Relaxed structures: ScMoB2

Films of ScMoB2 with (010) faces were cut to different thicknesses. Each has the bulk's composition, and bare surfaces. Indices refer to the conventional cell of the ordered crystal (Amm2). The in-plane lattice was held at the bulk's, and all atoms relaxed.

The (010) surface of ScMoB2 (Amm2), 4.9 Å film, relaxed in r2SCAN:
12
Lattice="3.1059 0 0 0 9.0205 0 0 0 16.2375" pbc="T T F"
Sc 0 4.355 6.307
B 1.553 7.853 6.551
Mo 1.553 2.018 6.673
B 0 7.176 6.689
Sc 0 0.121 8.119
B 0 2.739 8.119
B 1.553 3.774 8.119
Mo 1.553 6.309 8.119
B 0 7.176 9.549
Mo 1.553 2.018 9.564
B 1.553 7.853 9.686
Sc 0 4.355 9.93

The (010) surface of ScMoB2 (Amm2), 4.9 Å film, relaxed in PBEsol:
12
Lattice="3.0922 0 0 0 8.9215 0 0 0 16.2375" pbc="T T F"
Sc 0 4.305 6.33
B 1.546 7.825 6.577
Mo 1.546 1.953 6.688
B 0 7.101 6.712
Sc 0 0.107 8.119
B 0 2.701 8.119
B 1.546 3.717 8.119
Mo 1.546 6.241 8.119
Mo 1.546 1.953 9.549
B 0 7.101 9.526
B 1.546 7.825 9.661
Sc 0 4.305 9.907

The (010) surface of ScMoB2 (Amm2), 6.5 Å film, relaxed in r2SCAN:
16
Lattice="3.1059 0 0 0 9.0205 0 0 0 17.8563" pbc="T T F"
Sc 0 4.386 6.437
B 1.553 7.879 6.509
Mo 1.553 1.995 6.653
B 0 7.152 6.657
Sc 0 0.074 7.985
Mo 1.553 6.375 8.088
B 0 2.672 8.158
B 1.553 3.625 8.151
B 0 7.182 9.698
B 1.553 8.135 9.706
Mo 1.553 1.864 9.768
Sc 0 4.584 9.872
B 0 2.641 11.199
Mo 1.553 6.506 11.203
B 1.553 3.368 11.347
Sc 0 8.897 11.419

The (010) surface of ScMoB2 (Amm2), 6.5 Å film, relaxed in PBEsol:
16
Lattice="3.0922 0 0 0 8.9215 0 0 0 17.8563" pbc="T T F"
Sc 0 4.321 6.441
B 1.546 7.867 6.543
Mo 1.546 1.918 6.683
B 0 7.099 6.673
Sc 0 0.066 8.036
B 1.546 3.578 8.14
Mo 1.546 6.302 8.074
B 0 2.631 8.167
B 0 7.092 9.689
B 1.546 8.039 9.717
Mo 1.546 1.841 9.782
Sc 0 4.526 9.82
B 0 2.638 11.184
Mo 1.546 6.379 11.173
B 1.546 3.406 11.313
Sc 0 8.781 11.415

The (010) surface of ScMoB2 (Amm2), 8.1 Å film, relaxed in r2SCAN:
20
Lattice="3.1059 0 0 0 9.0205 0 0 0 19.475" pbc="T T F"
Sc 0 4.356 6.35
Mo 1.553 1.918 6.632
B 1.553 7.96 6.58
B 0 7.198 6.704
Sc 0 0.075 8.122
B 0 2.661 8.1
B 1.553 3.635 8.061
Mo 1.553 6.355 8.08
Mo 1.553 2.004 9.738
Sc 0 4.503 9.738
B 0 7.114 9.738
B 1.553 7.967 9.738
Sc 0 0.075 11.354
B 0 2.661 11.375
B 1.553 3.635 11.414
Mo 1.553 6.355 11.395
Mo 1.553 1.918 12.843
B 0 7.198 12.771
B 1.553 7.96 12.895
Sc 0 4.356 13.125

The (010) surface of ScMoB2 (Amm2), 8.1 Å film, relaxed in PBEsol:
20
Lattice="3.0922 0 0 0 8.9215 0 0 0 19.475" pbc="T T F"
Sc 0 4.306 6.371
B 1.546 7.912 6.61
Mo 1.546 1.866 6.662
B 0 7.123 6.728
Sc 0 0.066 8.146
B 0 2.632 8.116
B 1.546 3.603 8.07
Mo 1.546 6.279 8.088
Mo 1.546 1.97 9.738
Sc 0 4.454 9.738
B 0 7.029 9.738
B 1.546 7.891 9.738
Sc 0 0.066 11.329
B 0 2.632 11.359
B 1.546 3.603 11.405
Mo 1.546 6.279 11.387
B 0 7.123 12.747
Mo 1.546 1.866 12.813
B 1.546 7.912 12.865
Sc 0 4.306 13.104

The (010) surface of ScMoB2 (Amm2), 9.7 Å film, relaxed in r2SCAN:
24
Lattice="3.1059 0 0 0 9.0205 0 0 0 21.0938" pbc="T T F"
Sc 0 4.365 6.378
B 1.553 7.919 6.543
Mo 1.553 1.957 6.644
B 0 7.163 6.684
Sc 0 0.071 8.042
B 0 2.666 8.142
B 1.553 3.651 8.099
Mo 1.553 6.337 8.077
Mo 1.553 1.952 9.75
B 0 7.124 9.699
B 1.553 8.022 9.679
Sc 0 4.519 9.811
Sc 0 0.008 11.282
Mo 1.553 6.462 11.344
B 0 2.614 11.395
B 1.553 3.512 11.415
Mo 1.553 1.826 13.017
B 0 7.176 12.952
B 1.553 8.162 12.995
Sc 0 4.581 13.052
B 0 2.653 14.41
Mo 1.553 6.467 14.449
B 1.553 3.409 14.551
Sc 0 8.875 14.715

The (010) surface of ScMoB2 (Amm2), 9.7 Å film, relaxed in PBEsol:
24
Lattice="3.0922 0 0 0 8.9215 0 0 0 21.0938" pbc="T T F"
Sc 0 4.31 6.405
B 1.546 7.871 6.579
Mo 1.546 1.904 6.678
B 0 7.092 6.713
Sc 0 0.066 8.077
B 1.546 3.614 8.113
Mo 1.546 6.265 8.09
B 0 2.634 8.162
B 0 7.044 9.707
B 1.546 7.949 9.692
Mo 1.546 1.917 9.757
Sc 0 4.466 9.806
Sc 0 0.005 11.288
Mo 1.546 6.378 11.337
B 0 2.583 11.386
B 1.546 3.488 11.402
B 0 7.095 12.932
Mo 1.546 1.804 13.003
Sc 0 4.527 13.017
B 1.546 8.075 12.981
B 0 2.632 14.38
Mo 1.546 6.365 14.416
B 1.546 3.41 14.515
Sc 0 8.771 14.689
